Relaxed structures from a DFT study of a Si vacancy near the interface of pseudomorphic Si0.5Ge0.5 on Si(001)

They can include metastable forms and reference structures, such as a clean host or a free molecule. Learned potentials proposed many of the starting structures, and made any amorphous part.

A periodic cell (Ge60Si179, charge +1, net moment 1 μB), relaxed in r2SCAN:
239
Lattice="12.174 0 0 0 12.174 0 0 0 33.1968" pbc="T T T"
Ge 7.905 0.605 0.695
Si 11.586 1.828 0.679
Si 3.042 3.032 0.734
Si 6.671 4.274 0.676
Ge 10.34 5.479 0.67
Ge 1.829 6.679 0.719
Si 5.46 7.972 0.693
Ge 9.111 9.171 0.705
Ge 0.623 10.32 0.703
Si 4.264 11.581 0.73
Ge 0.02 0.032 2.113
Si 3.649 1.218 2.115
Ge 7.246 2.463 2.112
Ge 10.992 3.64 2.103
Si 2.41 4.827 2.114
Ge 6.069 6.118 2.057
Ge 9.779 7.326 2.131
Si 1.223 8.507 2.125
Si 4.888 9.771 2.099
Si 8.474 10.972 2.128
Si 1.859 0.623 3.513
Si 5.442 1.801 3.519
Ge 9.125 3.052 3.521
Si 0.624 4.267 3.522
Ge 4.227 5.483 3.502
Ge 7.896 6.737 3.527
Si 11.631 7.888 3.516
Ge 3.052 9.156 3.507
Si 6.677 10.371 3.511
Ge 10.313 11.567 3.505
Si 6.076 0.007 4.902
Ge 1.22 2.437 4.942
Ge 4.859 3.628 4.945
Si 0.019 6.076 4.889
Si 3.641 7.314 4.9
Si 7.28 8.572 4.897
Ge 10.985 9.712 4.901
Si 2.461 11.012 4.901
Ge 9.722 1.224 4.99
Ge 8.492 4.883 4.966
Si 7.849 0.627 6.324
Ge 10.392 5.486 6.346
Ge 1.84 6.67 6.313
Ge 5.468 7.911 6.287
Ge 9.12 9.098 6.317
Ge 0.639 10.427 6.324
Si 4.26 11.606 6.274
Si 11.575 1.823 6.372
Si 3.033 3.063 6.362
Si 6.684 4.229 6.353
Ge 3.65 1.223 7.744
Si 7.261 2.423 7.718
Si 10.989 3.635 7.724
Si 2.46 4.859 7.745
Ge 1.195 8.538 7.732
Ge 4.841 9.786 7.694
Ge 8.55 10.998 7.718
Si 0.007 0.042 7.78
Ge 6.079 6.064 7.751
Si 9.719 7.291 7.756
Si 5.479 1.871 9.14
Ge 9.131 3.019 9.075
Si 4.242 5.457 9.147
Si 7.922 6.702 9.118
Ge 6.696 10.376 9.13
Si 10.386 11.546 9.136
Si 1.815 0.625 9.161
Ge 0.628 4.247 9.154
Ge 11.527 7.914 9.182
Ge 3.023 9.172 9.174
Ge 9.742 1.18 10.541
Si 4.831 3.652 10.528
Ge 8.516 4.877 10.511
Ge 7.314 8.516 10.549
Ge 6.098 0.06 10.561
Si 1.254 2.424 10.57
Si 0.043 6.087 10.559
Ge 3.648 7.286 10.568
Si 10.915 9.758 10.567
Si 2.395 11.011 10.55
Si 3.046 3.06 11.95
Ge 6.666 4.23 11.942
Ge 10.377 5.496 11.937
Si 5.481 7.927 11.934
Si 7.938 0.594 11.976
Ge 11.596 1.81 11.974
Si 1.827 6.651 11.973
Si 9.117 9.184 11.961
Ge 0.584 10.373 11.96
Ge 4.218 11.618 11.957
Si 7.343 2.4 13.323
Si 12.155 -0.001 13.408
Si 3.649 1.285 13.352
Ge 10.954 3.669 13.411
Si 2.438 4.852 13.363
Ge 6.04 6.121 13.352
Ge 9.687 7.332 13.36
Ge 1.216 8.484 13.362
Ge 4.883 9.745 13.351
Si 8.555 10.979 13.366
Ge 1.848 0.632 14.753
Ge 5.51 1.857 14.754
Si 9.059 3.083 14.757
Si 0.637 4.283 14.766
Si 4.251 5.441 14.772
Si 7.871 6.649 14.765
Ge 11.518 7.948 14.812
Ge 3.075 9.066 14.812
Ge 6.733 10.387 14.792
Si 10.343 11.584 14.773
Si 5.23 3.794 16.141
Si 8.153 4.765 16.129
Si 6.106 0.048 16.2
Ge 9.735 1.277 16.163
Ge 1.342 2.517 16.198
Ge 12.06 6.036 16.197
Si 3.64 7.202 16.197
Ge 7.286 8.465 16.192
Si 10.922 9.8 16.189
Ge 2.457 10.954 16.202
Si 3.316 3.115 17.527
Si 10.084 5.418 17.516
Si 7.844 0.829 17.59
Si 11.608 1.885 17.561
Si 1.792 6.658 17.567
Si 5.499 7.675 17.59
Si 9.107 9.2 17.565
Si 0.579 10.362 17.561
Si 4.33 11.523 17.571
Si 12.172 0.033 18.907
Si 3.712 1.22 18.902
Si 10.904 3.684 18.908
Si 2.48 4.849 18.914
Si 9.692 7.317 18.893
Si 1.203 8.515 18.9
Si 4.905 9.623 18.899
Si 8.476 11.074 18.902
Si 7.192 2.768 18.954
Si 6.19 5.756 18.954
Si 1.845 0.634 20.244
Si 0.605 4.266 20.24
Si 11.547 7.897 20.249
Si 5.486 1.864 20.303
Si 9.103 3.08 20.299
Si 4.284 5.452 20.304
Si 7.907 6.673 20.287
Si 3.045 9.121 20.255
Si 6.693 10.345 20.262
Si 10.333 11.598 20.26
Si 6.09 0.002 21.63
Si 9.715 1.228 21.638
Si 1.204 2.444 21.616
Si 0.009 6.089 21.62
Si 3.665 7.312 21.631
Si 7.298 8.523 21.631
Si 10.942 9.743 21.599
Si 2.441 10.968 21.603
Si 4.839 3.646 21.694
Si 8.548 4.892 21.683
Si 7.905 0.607 23.001
Si 11.555 1.837 22.984
Si 3.006 3.046 23.019
Si 6.696 4.27 23.011
Si 10.378 5.49 23.018
Si 1.832 6.7 22.984
Si 5.479 7.925 22.998
Si 9.134 9.13 22.983
Si 0.604 10.356 22.959
Si 4.253 11.578 22.983
Si 12.166 0.001 24.337
Si 1.214 8.537 24.336
Si 3.636 1.218 24.359
Si 7.3 2.438 24.362
Si 10.964 3.655 24.366
Si 2.42 4.883 24.366
Si 6.085 6.099 24.364
Si 9.748 7.318 24.361
Si 4.864 9.754 24.35
Si 8.519 10.953 24.353
Si 1.812 0.611 25.713
Si 5.469 1.831 25.713
Si 9.131 3.046 25.719
Si 0.605 4.273 25.732
Si 4.256 5.487 25.718
Si 7.917 6.704 25.717
Si 11.572 7.931 25.717
Si 3.036 9.142 25.705
Si 6.691 10.353 25.713
Si 10.346 11.569 25.71
Si 6.081 0.006 27.073
Si 9.738 1.221 27.078
Si 1.216 2.442 27.079
Si 4.865 3.658 27.076
Si 8.52 4.874 27.078
Si 12.167 6.103 27.084
Si 3.641 7.316 27.07
Si 7.3 8.528 27.076
Si 10.954 9.752 27.082
Si 2.426 10.963 27.072
Si 7.906 0.615 28.434
Si 11.566 1.833 28.439
Si 3.043 3.051 28.438
Si 6.693 4.263 28.438
Si 10.342 5.488 28.442
Si 1.823 6.71 28.441
Si 5.47 7.916 28.429
Si 9.123 9.141 28.439
Si 0.608 10.361 28.439
Si 4.255 11.572 28.431
Si 0.008 0.013 29.802
Si 3.648 1.224 29.797
Si 7.296 2.436 29.802
Si 10.956 3.66 29.8
Si 2.436 4.882 29.797
Si 6.074 6.09 29.794
Si 9.724 7.313 29.8
Si 1.213 8.539 29.8
Si 4.863 9.742 29.785
Si 8.514 10.97 29.801
Si 11.556 7.926 31.148
Si 1.835 0.614 31.171
Si 5.465 1.835 31.166
Si 9.128 3.045 31.156
Si 0.617 4.262 31.156
Si 4.257 5.487 31.169
Si 7.893 6.704 31.157
Si 3.046 9.141 31.158
Si 6.68 10.357 31.151
Si 10.351 11.581 31.15
Si 6.053 -0.001 32.516
Si 9.762 1.231 32.52
Si 1.234 2.445 32.533
Si 4.843 3.656 32.537
Si 8.481 4.864 32.504
Si 0.002 6.099 32.488
Si 3.664 7.326 32.522
Si 7.273 8.531 32.513
Si 10.95 9.755 32.5
Si 2.469 10.967 32.53

A periodic cell (Ge60Si179, charge +1, net moment 1 μB), relaxed in r2SCAN:
239
Lattice="12.174 0 0 0 12.174 0 0 0 33.1968" pbc="T T T"
Ge 7.903 0.59 0.702
Si 11.583 1.811 0.686
Si 3.039 3.017 0.743
Si 6.67 4.26 0.685
Ge 10.34 5.467 0.68
Ge 1.828 6.666 0.728
Si 5.462 7.959 0.7
Ge 9.112 9.157 0.713
Ge 0.622 10.306 0.711
Si 4.262 11.566 0.737
Ge 0.018 0.017 2.123
Si 3.647 1.203 2.123
Ge 7.245 2.448 2.12
Ge 10.99 3.624 2.11
Si 2.408 4.813 2.124
Ge 6.069 6.105 2.066
Ge 9.779 7.313 2.14
Si 1.222 8.493 2.135
Si 4.887 9.758 2.107
Si 8.474 10.958 2.137
Si 1.855 0.613 3.525
Si 5.438 1.792 3.529
Ge 9.12 3.042 3.532
Si 0.619 4.257 3.531
Ge 4.223 5.476 3.511
Ge 7.892 6.73 3.538
Si 11.628 7.88 3.529
Ge 3.05 9.148 3.52
Si 6.675 10.363 3.522
Ge 10.311 11.557 3.518
Si 6.072 -0.001 4.912
Si 0.015 6.066 4.899
Si 3.639 7.306 4.912
Si 7.277 8.565 4.908
Ge 10.984 9.702 4.915
Si 2.457 11.004 4.915
Ge 9.717 1.214 5.001
Ge 1.216 2.428 4.953
Ge 4.855 3.621 4.954
Ge 8.489 4.875 4.974
Si 7.842 0.622 6.338
Ge 1.835 6.665 6.322
Ge 5.464 7.909 6.301
Ge 9.113 9.095 6.332
Ge 0.634 10.422 6.342
Si 4.256 11.601 6.288
Si 11.568 1.821 6.384
Si 3.028 3.061 6.374
Si 6.678 4.225 6.364
Ge 10.385 5.483 6.357
Si 7.255 2.421 7.727
Si 10.985 3.635 7.736
Ge 1.193 8.529 7.745
Ge 4.839 9.783 7.711
Ge 8.54 10.993 7.732
Si 12.171 0.043 7.792
Ge 3.647 1.221 7.754
Si 2.455 4.857 7.758
Ge 6.075 6.059 7.763
Si 9.711 7.286 7.767
Ge 9.122 3.026 9.086
Si 7.913 6.703 9.135
Si 1.808 0.629 9.168
Si 5.474 1.874 9.153
Ge 0.621 4.252 9.17
Si 4.237 5.454 9.16
Ge 11.518 7.912 9.191
Ge 3.02 9.164 9.19
Ge 6.689 10.377 9.156
Si 10.371 11.556 9.15
Si 4.825 3.652 10.544
Ge 8.51 4.879 10.526
Si 2.386 11.012 10.549
Ge 6.097 0.071 10.58
Ge 9.727 1.192 10.558
Si 1.255 2.426 10.58
Si 0.028 6.092 10.577
Ge 3.652 7.277 10.589
Ge 7.303 8.51 10.572
Si 10.903 9.762 10.566
Si 7.925 0.631 12.012
Ge 11.593 1.816 11.98
Si 3.041 3.063 11.965
Ge 6.66 4.233 11.959
Ge 10.363 5.5 11.958
Si 1.814 6.66 11.982
Si 5.481 7.899 11.975
Si 9.113 9.194 11.969
Ge 0.569 10.383 11.955
Ge 4.204 11.618 11.956
Ge 4.876 9.745 13.345
Si 3.637 1.273 13.357
Si 7.32 2.434 13.38
Ge 10.952 3.66 13.423
Si 2.422 4.864 13.368
Ge 6.05 6.092 13.411
Ge 9.68 7.349 13.373
Ge 1.212 8.513 13.36
Si 8.549 10.996 13.364
Si 12.132 12.172 13.412
Ge 1.822 0.633 14.756
Ge 5.469 1.847 14.781
Si 9.082 3.072 14.792
Si 0.63 4.288 14.776
Si 4.201 5.476 14.788
Si 7.891 6.674 14.8
Ge 11.528 7.964 14.808
Ge 3.065 9.11 14.815
Ge 6.726 10.392 14.772
Si 10.325 11.579 14.791
Si 6.077 0.02 16.195
Ge 9.681 1.248 16.206
Ge 1.206 2.47 16.206
Si 4.843 3.695 16.165
Si 8.498 4.869 16.177
Ge 12.166 6.084 16.195
Si 3.644 7.269 16.199
Ge 7.309 8.513 16.192
Si 10.936 9.802 16.198
Ge 2.443 10.994 16.234
Si 7.813 0.636 17.642
Si 11.539 1.841 17.597
Si 3.088 3.072 17.595
Si 6.649 4.281 17.553
Si 10.299 5.467 17.565
Si 1.829 6.712 17.579
Si 5.447 7.919 17.56
Si 9.146 9.159 17.578
Si 0.584 10.369 17.583
Si 4.32 11.619 17.628
Si 0.022 0.025 18.936
Si 10.885 3.65 18.934
Si 2.408 4.882 18.93
Si 6.069 6.11 18.915
Si 9.733 7.313 18.921
Si 1.206 8.534 18.927
Si 4.872 9.745 18.932
Si 8.515 10.974 18.941
Si 3.745 1.297 18.975
Si 7.134 2.478 18.985
Si 1.892 0.628 20.296
Si 9.034 3.022 20.302
Si 0.571 4.249 20.282
Si 4.258 5.455 20.271
Si 7.904 6.694 20.276
Si 11.561 7.904 20.286
Si 3.042 9.127 20.281
Si 6.698 10.341 20.3
Si 10.358 11.577 20.295
Si 4.917 3.569 21.498
Si 9.715 1.212 21.649
Si 1.206 2.43 21.64
Si 8.518 4.875 21.645
Si 12.168 6.079 21.644
Si 3.651 7.294 21.642
Si 10.951 9.734 21.641
Si 2.439 10.95 21.648
Si 6.073 12.159 21.638
Si 7.305 8.509 21.651
Si 3.094 2.996 22.926
Si 6.684 4.204 22.949
Si 7.892 0.59 22.997
Si 11.554 1.817 23
Si 10.348 5.469 23.005
Si 1.829 6.678 22.995
Si 5.477 7.894 22.997
Si 9.13 9.12 23.005
Si 0.605 10.339 22.998
Si 4.267 11.548 22.999
Si 3.656 1.202 24.348
Si 2.468 4.839 24.319
Si 6.069 6.047 24.331
Si 7.3 2.416 24.354
Si 10.954 3.641 24.361
Si 9.738 7.292 24.363
Si 1.215 8.509 24.356
Si 4.869 9.718 24.362
Si 8.514 10.941 24.363
Si 12.166 12.164 24.359
Si 1.825 0.601 25.71
Si 5.476 1.81 25.716
Si 9.128 3.027 25.718
Si 0.629 4.238 25.695
Si 4.262 5.45 25.711
Si 7.906 6.66 25.701
Si 11.566 7.899 25.721
Si 3.04 9.113 25.717
Si 6.691 10.328 25.721
Si 10.343 11.551 25.723
Si 9.736 1.203 27.084
Si 1.22 2.425 27.076
Si 4.871 3.632 27.081
Si 8.519 4.849 27.08
Si 0.012 6.068 27.068
Si 3.647 7.283 27.071
Si 7.295 8.492 27.068
Si 10.953 9.725 27.083
Si 2.433 10.947 27.07
Si 6.082 12.157 27.078
Si 7.905 0.593 28.44
Si 11.567 1.816 28.439
Si 3.044 3.032 28.442
Si 6.695 4.241 28.445
Si 10.354 5.46 28.432
Si 1.826 6.683 28.441
Si 5.472 7.888 28.432
Si 9.121 9.109 28.435
Si 0.61 10.342 28.435
Si 4.256 11.552 28.437
Si 3.647 1.205 29.802
Si 7.297 2.414 29.811
Si 10.958 3.639 29.803
Si 2.438 4.86 29.805
Si 6.079 6.067 29.801
Si 9.733 7.286 29.796
Si 1.217 8.519 29.797
Si 4.864 9.72 29.787
Si 8.513 10.942 29.799
Si 0.009 12.167 29.801
Si 11.559 7.908 31.149
Si 10.35 11.56 31.149
Si 1.833 0.596 31.176
Si 5.462 1.817 31.173
Si 9.129 3.027 31.162
Si 0.617 4.245 31.163
Si 4.258 5.469 31.177
Si 7.9 6.683 31.16
Si 3.046 9.122 31.161
Si 6.68 10.336 31.155
Si 9.761 1.209 32.523
Si 1.232 2.425 32.54
Si 4.843 3.638 32.547
Si 8.484 4.845 32.512
Si 0.003 6.083 32.494
Si 3.665 7.309 32.529
Si 7.277 8.512 32.517
Si 10.952 9.737 32.503
Si 2.468 10.948 32.535
Si 6.053 12.153 32.521

A periodic cell (Ge60Si179, charge +1, net moment 1 μB), relaxed in r2SCAN:
239
Lattice="12.174 0 0 0 12.174 0 0 0 33.1968" pbc="T T T"
Ge 7.908 0.599 0.699
Si 11.588 1.822 0.684
Si 3.043 3.025 0.739
Si 6.673 4.269 0.68
Ge 10.345 5.475 0.677
Ge 1.833 6.674 0.725
Si 5.466 7.967 0.697
Ge 9.116 9.166 0.71
Ge 0.627 10.315 0.71
Si 4.266 11.575 0.734
Ge 0.023 0.026 2.12
Si 3.651 1.212 2.12
Ge 7.248 2.457 2.116
Ge 10.994 3.633 2.108
Si 2.412 4.821 2.12
Ge 6.073 6.112 2.061
Ge 9.782 7.322 2.137
Si 1.226 8.502 2.132
Si 4.891 9.766 2.103
Si 8.478 10.966 2.133
Si 1.86 0.623 3.522
Si 5.442 1.8 3.525
Ge 9.123 3.051 3.527
Si 0.623 4.267 3.527
Ge 4.227 5.484 3.507
Ge 7.895 6.738 3.533
Si 11.632 7.888 3.524
Ge 3.054 9.157 3.515
Si 6.678 10.372 3.517
Ge 10.314 11.566 3.513
Si 6.075 0.008 4.906
Ge 1.22 2.439 4.949
Ge 4.857 3.629 4.949
Si 0.018 6.075 4.895
Si 3.642 7.314 4.907
Si 7.279 8.573 4.902
Ge 10.987 9.711 4.91
Si 2.461 11.013 4.91
Ge 9.72 1.222 4.995
Ge 8.491 4.883 4.969
Si 7.845 0.631 6.331
Ge 1.838 6.673 6.317
Ge 5.467 7.918 6.296
Ge 9.115 9.104 6.324
Ge 0.638 10.431 6.336
Si 4.26 11.61 6.282
Si 11.57 1.829 6.377
Si 3.032 3.07 6.371
Si 6.68 4.234 6.358
Ge 10.387 5.491 6.352
Ge 3.65 1.228 7.748
Si 7.256 2.429 7.722
Si 10.985 3.641 7.728
Ge 1.195 8.537 7.739
Ge 4.841 9.792 7.705
Ge 8.542 11.002 7.724
Si 0.001 0.052 7.784
Si 2.458 4.868 7.755
Ge 6.076 6.068 7.757
Si 9.711 7.296 7.759
Si 5.476 1.881 9.147
Ge 9.123 3.033 9.08
Si 7.915 6.71 9.127
Ge 6.691 10.386 9.148
Si 10.373 11.566 9.139
Si 1.811 0.634 9.163
Ge 0.621 4.255 9.159
Si 4.242 5.465 9.158
Ge 11.518 7.92 9.182
Ge 3.022 9.171 9.183
Ge 9.728 1.199 10.549
Si 4.826 3.658 10.538
Ge 8.51 4.888 10.52
Si 2.386 11.016 10.545
Ge 6.097 0.077 10.575
Si 1.257 2.432 10.572
Si 0.026 6.096 10.562
Ge 3.654 7.291 10.589
Ge 7.306 8.52 10.565
Si 10.908 9.775 10.555
Ge 10.367 5.505 11.948
Si 7.926 0.638 12.003
Ge 11.595 1.82 11.967
Si 3.043 3.066 11.958
Ge 6.661 4.239 11.95
Si 1.811 6.659 11.965
Si 5.491 7.913 11.975
Si 9.118 9.202 11.957
Ge 0.568 10.384 11.951
Ge 4.206 11.619 11.952
Ge 1.208 8.502 13.345
Si 12.137 0.007 13.405
Si 3.635 1.274 13.351
Si 7.323 2.441 13.374
Ge 10.954 3.665 13.411
Si 2.42 4.867 13.356
Ge 6.049 6.099 13.404
Ge 9.686 7.362 13.36
Ge 4.88 9.759 13.356
Si 8.55 11.006 13.362
Ge 1.821 0.629 14.746
Ge 5.471 1.848 14.768
Si 9.089 3.079 14.775
Si 0.632 4.282 14.762
Si 4.204 5.472 14.775
Si 7.896 6.686 14.776
Ge 11.532 7.955 14.806
Ge 3.058 9.089 14.796
Ge 6.744 10.408 14.788
Si 10.329 11.576 14.78
Si 6.078 0.057 16.228
Ge 9.678 1.26 16.207
Ge 1.217 2.476 16.198
Si 4.854 3.692 16.159
Si 8.499 4.883 16.156
Ge 12.169 6.072 16.198
Si 3.646 7.255 16.192
Ge 7.307 8.511 16.194
Si 10.938 9.804 16.194
Ge 2.438 10.964 16.199
Si 6.676 4.278 17.495
Si 7.851 0.655 17.646
Si 11.547 1.84 17.58
Si 3.089 3.06 17.569
Si 10.295 5.46 17.556
Si 1.838 6.695 17.579
Si 5.452 7.885 17.558
Si 9.146 9.158 17.562
Si 0.585 10.362 17.572
Si 4.29 11.57 17.576
Si 0.036 0.027 18.927
Si 3.793 1.261 18.918
Si 10.814 3.615 18.929
Si 2.404 4.853 18.929
Si 6.076 6.055 18.909
Si 9.732 7.31 18.915
Si 1.212 8.526 18.918
Si 4.881 9.729 18.919
Si 8.522 10.99 18.943
Si 5.729 1.841 20.219
Si 1.908 0.629 20.268
Si 8.944 2.937 20.263
Si 0.541 4.23 20.269
Si 4.252 5.453 20.279
Si 7.903 6.675 20.267
Si 11.566 7.896 20.277
Si 3.049 9.126 20.273
Si 6.712 10.317 20.29
Si 10.379 11.566 20.291
Si 9.719 1.201 21.641
Si 1.225 2.428 21.621
Si 4.942 3.625 21.592
Si 8.486 4.827 21.607
Si 12.165 6.066 21.632
Si 3.655 7.293 21.631
Si 7.312 8.493 21.645
Si 10.966 9.725 21.636
Si 2.456 10.959 21.629
Si 6.135 12.171 21.624
Si 7.93 0.574 23.029
Si 11.573 1.819 22.988
Si 3.078 3.022 22.957
Si 6.698 4.259 23.018
Si 10.34 5.441 22.975
Si 1.829 6.679 22.987
Si 5.48 7.899 22.998
Si 9.14 9.111 22.998
Si 0.621 10.341 22.989
Si 4.279 11.572 22.982
Si 3.664 1.213 24.346
Si 2.461 4.853 24.332
Si 9.737 7.276 24.345
Si 1.224 8.51 24.347
Si 4.884 9.737 24.346
Si 0 12.162 24.35
Si 7.314 2.42 24.362
Si 10.96 3.637 24.351
Si 6.086 6.084 24.371
Si 8.533 10.926 24.378
Si 1.83 0.606 25.706
Si 5.485 1.818 25.718
Si 9.14 3.028 25.722
Si 0.627 4.249 25.699
Si 4.263 5.466 25.721
Si 7.921 6.682 25.723
Si 11.569 7.895 25.705
Si 3.051 9.126 25.703
Si 6.699 10.331 25.725
Si 10.357 11.55 25.726
Si 9.747 1.205 27.085
Si 1.224 2.43 27.071
Si 4.875 3.641 27.081
Si 8.529 4.855 27.082
Si 0.012 6.076 27.069
Si 3.653 7.299 27.07
Si 7.308 8.507 27.083
Si 10.962 9.721 27.078
Si 2.44 10.951 27.065
Si 6.089 12.163 27.077
Si 7.913 0.6 28.44
Si 11.575 1.821 28.439
Si 3.048 3.039 28.439
Si 6.701 4.248 28.444
Si 10.358 5.468 28.436
Si 1.831 6.695 28.437
Si 5.478 7.897 28.435
Si 9.132 9.123 28.443
Si 0.618 10.342 28.43
Si 4.261 11.559 28.434
Si 3.652 1.211 29.798
Si 7.303 2.421 29.808
Si 10.966 3.645 29.803
Si 2.443 4.87 29.798
Si 6.083 6.074 29.8
Si 9.738 7.294 29.798
Si 1.223 8.525 29.798
Si 4.87 9.728 29.787
Si 8.523 10.954 29.803
Si 0.015 12.17 29.797
Si 11.565 7.917 31.149
Si 1.838 0.602 31.172
Si 5.467 1.824 31.169
Si 9.135 3.035 31.159
Si 0.624 4.253 31.16
Si 4.263 5.476 31.174
Si 7.904 6.692 31.16
Si 3.052 9.13 31.16
Si 6.686 10.345 31.154
Si 10.359 11.571 31.151
Si 9.768 1.22 32.523
Si 1.237 2.433 32.536
Si 4.847 3.645 32.542
Si 8.489 4.853 32.509
Si 0.009 6.09 32.492
Si 3.67 7.316 32.526
Si 7.281 8.521 32.516
Si 10.957 9.746 32.502
Si 2.473 10.956 32.533
Si 6.057 12.162 32.519
